Relaxed surfaces of PbHfO3 (R-3)

Miller indices refer to the conventional cell with roughly a = 5.5 Å, c = 18.9 Å. A slab's termination, or an adsorbate's site, needn't be the most stable one. Unless it was free, the lattice is the bulk crystal's, which may come from another functional.

A (0001) slab (4 Hf, 12 O and 4 Pb atoms), relaxed in r2SCAN:
20
Lattice="5.4857 0 0 -2.7428 4.7507 0 0 0 26.9445" pbc="T T F"
Pb 0 0 7.914
O 1.952 0.002 9.041
O 4.508 1.69 9.041
O 1.769 3.059 9.041
Hf 0 3.167 10.139
Hf 2.743 1.584 10.152
O 0.987 1.716 11.262
O -1.75 3.038 11.262
O 0.763 4.747 11.262
Pb 0 0 12.375
Pb 0 3.167 14.57
O 1.75 0.129 15.682
O 4.499 1.451 15.682
O 1.98 3.17 15.682
Hf 0 0 16.806
Hf 2.743 1.584 16.792
O 3.717 0.108 17.904
O 0.978 1.477 17.904
O 3.533 3.165 17.904
Pb 0 3.167 19.03

A (0001) slab (6 Hf, 18 O and 6 Pb atoms), relaxed in r2SCAN with the first 10 atoms held:
30
Lattice="5.4857 0 0 -2.7428 4.7507 0 0 0 34.4464" pbc="T T F"
Pb 0 3.167 15.002
O 1.762 0.113 16.116
O 4.506 1.47 16.116
O 1.96 3.168 16.116
Hf 0 0 17.225
Hf 2.743 1.584 17.222
O 3.722 0.114 18.33
O 0.981 1.47 18.33
O 3.526 3.166 18.33
Pb 0 3.167 19.444
Pb 0 0 8.28
O 1.954 0.002 9.406
O 4.507 1.691 9.406
O 1.768 3.058 9.406
Hf 2.743 1.584 10.516
Hf 0 3.167 10.506
O 0.986 1.713 11.626
O -1.752 3.041 11.626
O 0.767 4.748 11.626
Pb 0 0 12.74
Pb 2.743 1.584 21.706
O -0.767 1.586 22.82
O 1.752 3.294 22.82
O -0.986 4.622 22.82
Hf 0 0 23.931
Hf 0 3.167 23.94
O 0.789 1.582 25.041
O -1.768 3.276 25.041
O 0.978 4.643 25.041
Pb 2.743 1.584 26.166
